Relaxed structures from a DFT study of atomic O adsorbed on Mo(110) precovered with 2.7 N(CH3)2 per nm²

They can include metastable forms and reference structures, such as a clean host or a free molecule. Learned potentials proposed many of the starting structures, and made any amorphous part.

A slab (C6H18Mo64N3O), relaxed in rev-vdW-DF2 with the first 32 atoms held:
92
Lattice="10.9074 0 0 -3.6358 10.2836 0 0 0 22.5" pbc="T T F"
Mo 0 0 6
Mo 2.727 0 6
Mo 5.454 0 6
Mo 8.181 0 6
Mo -0.909 2.571 6
Mo 1.818 2.571 6
Mo 4.545 2.571 6
Mo 7.272 2.571 6
Mo -1.818 5.142 6
Mo 0.909 5.142 6
Mo 3.636 5.142 6
Mo 6.363 5.142 6
Mo -2.727 7.713 6
Mo 0 7.713 6
Mo 2.727 7.713 6
Mo 5.454 7.713 6
Mo 0.909 1.285 8.226
Mo 3.636 1.285 8.226
Mo 6.363 1.285 8.226
Mo 9.089 1.285 8.226
Mo 0 3.856 8.226
Mo 2.727 3.856 8.226
Mo 5.454 3.856 8.226
Mo 8.181 3.856 8.226
Mo -0.909 6.427 8.226
Mo 1.818 6.427 8.226
Mo 4.545 6.427 8.226
Mo 7.272 6.427 8.226
Mo -1.818 8.998 8.226
Mo 0.909 8.998 8.226
Mo 3.636 8.998 8.226
Mo 6.363 8.998 8.226
Mo 7.288 2.572 10.444
Mo 2.748 7.719 10.429
Mo 7.272 10.276 10.438
Mo 2.704 0.005 10.461
Mo 5.449 0.012 10.481
Mo 8.171 0.007 10.465
Mo -0.889 2.555 10.451
Mo 1.801 2.559 10.489
Mo 4.554 2.558 10.463
Mo -1.806 5.149 10.5
Mo 6.351 5.145 10.456
Mo 0.902 5.167 10.487
Mo 3.629 5.155 10.46
Mo 0.017 7.708 10.471
Mo 5.461 7.703 10.462
Mo 8.182 7.702 10.47
Mo 2.84 3.812 12.546
Mo 0.931 8.949 12.539
Mo 9.057 1.258 12.564
Mo 8.198 3.813 12.551
Mo 5.472 3.893 12.566
Mo 4.526 6.451 12.605
Mo 3.636 8.938 12.597
Mo 6.368 8.994 12.58
Mo -1.842 9.053 12.576
Mo 6.346 1.22 12.682
Mo 0.98 1.331 12.697
Mo 3.676 1.333 12.716
Mo -0.981 6.421 12.721
Mo 1.773 6.391 12.696
Mo 7.269 6.495 12.707
Mo -0.046 3.798 12.773
O 0.45 5.48 13.909
N 5.034 1.264 14.46
N 0.488 2.51 14.48
N 8.56 6.485 14.468
H 9.461 1.624 14.823
H 2.403 3.444 14.773
H 5.148 3.39 14.802
H 8.493 4.366 14.801
H -2.284 8.62 14.768
H 1.237 9.42 14.782
C 4.992 0.086 15.344
C -2.265 7.666 15.34
C -0.561 1.999 15.376
C 5.179 2.426 15.353
C 1.556 3.013 15.351
C 8.58 5.321 15.363
H 6.136 2.38 15.905
H -1.376 5.271 15.928
H -1.337 7.645 15.943
H 2.294 10.267 15.923
H 4.141 0.158 16.05
H -0.177 1.161 15.989
H 1.983 2.2 15.969
H 1.18 3.815 16.013
H 7.771 7.72 16.023
H 4.354 2.473 16.09
H -0.929 2.792 16.057
H 7.735 5.36 16.075

A slab (C6H18Mo64N3O), relaxed in rev-vdW-DF2 with the first 32 atoms held:
92
Lattice="10.9074 0 0 -3.6358 10.2836 0 0 0 22.5" pbc="T T F"
Mo 0 0 6
Mo 2.727 0 6
Mo 5.454 0 6
Mo 8.181 0 6
Mo -0.909 2.571 6
Mo 1.818 2.571 6
Mo 4.545 2.571 6
Mo 7.272 2.571 6
Mo -1.818 5.142 6
Mo 0.909 5.142 6
Mo 3.636 5.142 6
Mo 6.363 5.142 6
Mo -2.727 7.713 6
Mo 0 7.713 6
Mo 2.727 7.713 6
Mo 5.454 7.713 6
Mo 0.909 1.285 8.226
Mo 3.636 1.285 8.226
Mo 6.363 1.285 8.226
Mo 9.089 1.285 8.226
Mo 0 3.856 8.226
Mo 2.727 3.856 8.226
Mo 5.454 3.856 8.226
Mo 8.181 3.856 8.226
Mo -0.909 6.427 8.226
Mo 1.818 6.427 8.226
Mo 4.545 6.427 8.226
Mo 7.272 6.427 8.226
Mo -1.818 8.998 8.226
Mo 0.909 8.998 8.226
Mo 3.636 8.998 8.226
Mo 6.363 8.998 8.226
Mo 1.819 2.57 10.448
Mo 9.98 2.592 10.445
Mo -1.808 5.141 10.448
Mo 2.705 7.736 10.444
Mo 8.175 7.715 10.446
Mo 8.18 0.005 10.469
Mo 4.516 2.579 10.453
Mo 7.267 2.584 10.485
Mo 0.928 5.135 10.473
Mo 3.629 5.14 10.48
Mo 6.371 5.128 10.468
Mo 0.007 7.718 10.489
Mo 5.445 7.726 10.465
Mo -3.635 10.28 10.476
Mo -0.904 10.268 10.479
Mo 1.815 10.268 10.476
Mo 6.251 1.313 12.53
Mo -0.938 6.401 12.547
Mo 4.56 6.462 12.537
Mo 0.901 1.296 12.563
Mo 3.583 1.355 12.587
Mo -0.071 3.819 12.566
Mo 7.276 6.471 12.565
Mo 6.45 8.959 12.639
Mo 9.071 1.26 12.669
Mo 8.162 3.763 12.691
Mo 2.797 3.898 12.695
Mo 5.475 3.93 12.707
Mo 1.791 6.408 12.701
Mo 0.936 8.905 12.714
Mo 3.609 9.014 12.692
Mo -1.803 9.077 12.707
O 5.046 9.919 13.834
N -0.436 9.019 14.449
N 6.836 3.827 14.455
N 2.242 5.113 14.453
H 6.635 1.692 14.741
H 0.254 4.315 14.749
H 3.419 0.865 14.777
H 4.187 5.943 14.819
H 6.99 5.943 14.825
H -0.625 6.904 14.781
C 6.771 2.634 15.316
C 1.169 4.595 15.317
C -0.536 7.857 15.345
C -0.348 10.193 15.332
C 6.984 4.974 15.366
C 3.315 5.535 15.369
H 2.366 0.033 15.932
H 7.704 2.501 15.897
H 1.507 3.701 15.874
H 7.927 4.901 15.94
H 5.919 2.707 16.02
H 3.685 4.682 15.972
H 0.838 5.359 16.049
H 0.366 7.763 15.982
H -1.428 7.938 15.997
H 0.519 10.103 16.016
H 6.142 5.029 16.085
H 2.956 6.325 16.057

A slab (C6H18Mo64N3O), relaxed in rev-vdW-DF2 with the first 32 atoms held:
92
Lattice="10.9074 0 0 -3.6358 10.2836 0 0 0 22.5" pbc="T T F"
Mo 0 0 6
Mo 2.727 0 6
Mo 5.454 0 6
Mo 8.181 0 6
Mo -0.909 2.571 6
Mo 1.818 2.571 6
Mo 4.545 2.571 6
Mo 7.272 2.571 6
Mo -1.818 5.142 6
Mo 0.909 5.142 6
Mo 3.636 5.142 6
Mo 6.363 5.142 6
Mo -2.727 7.713 6
Mo 0 7.713 6
Mo 2.727 7.713 6
Mo 5.454 7.713 6
Mo 0.909 1.285 8.226
Mo 3.636 1.285 8.226
Mo 6.363 1.285 8.226
Mo 9.089 1.285 8.226
Mo 0 3.856 8.226
Mo 2.727 3.856 8.226
Mo 5.454 3.856 8.226
Mo 8.181 3.856 8.226
Mo -0.909 6.427 8.226
Mo 1.818 6.427 8.226
Mo 4.545 6.427 8.226
Mo 7.272 6.427 8.226
Mo -1.818 8.998 8.226
Mo 0.909 8.998 8.226
Mo 3.636 8.998 8.226
Mo 6.363 8.998 8.226
Mo -1.809 5.144 10.447
Mo -3.612 10.261 10.442
Mo -0.909 2.575 10.472
Mo 1.823 2.576 10.466
Mo 4.536 2.581 10.467
Mo 7.268 2.587 10.465
Mo 0.917 5.131 10.465
Mo 3.658 5.127 10.454
Mo 6.373 5.127 10.47
Mo -0.008 7.729 10.479
Mo 2.708 7.722 10.462
Mo 5.439 7.728 10.47
Mo 8.162 7.727 10.47
Mo -0.909 10.265 10.488
Mo 1.837 10.264 10.457
Mo 4.559 10.263 10.464
Mo 3.735 1.252 12.533
Mo 9.108 1.291 12.537
Mo 7.282 6.441 12.548
Mo 6.381 1.249 12.553
Mo -0.083 3.909 12.637
Mo -0.89 6.385 12.574
Mo 1.811 6.431 12.569
Mo 4.517 6.386 12.555
Mo 0.938 1.299 12.66
Mo 2.741 3.838 12.688
Mo 8.167 3.785 12.697
Mo 5.44 3.914 12.704
Mo 0.922 8.921 12.729
Mo 3.643 9.049 12.709
Mo 6.388 8.961 12.704
Mo -1.834 9.095 12.711
O 1.3 2.934 13.832
N 6.811 3.855 14.442
N 5.02 9.011 14.446
N -0.464 9.043 14.452
H 3.345 0.9 14.735
H 8.851 0.85 14.77
H 6.561 1.743 14.788
H 7.059 5.973 14.764
H -0.628 6.927 14.829
H 4.812 6.897 14.793
C 6.69 2.697 15.341
C 6.939 5.022 15.327
C 4.928 7.852 15.347
C -0.389 10.236 15.311
C 5.121 10.18 15.332
C -0.545 7.893 15.369
H 2.33 0.07 15.921
H 7.592 2.582 15.973
H 5.806 2.807 15.999
H 7.83 4.921 15.977
H 6.043 5.145 15.966
H 0.364 7.816 15.998
H 5.838 7.754 15.971
H 4.05 7.946 16.013
H -1.43 7.981 16.029
H 6.013 10.1 15.983
H 0.486 10.177 15.986
H 4.222 10.278 15.972
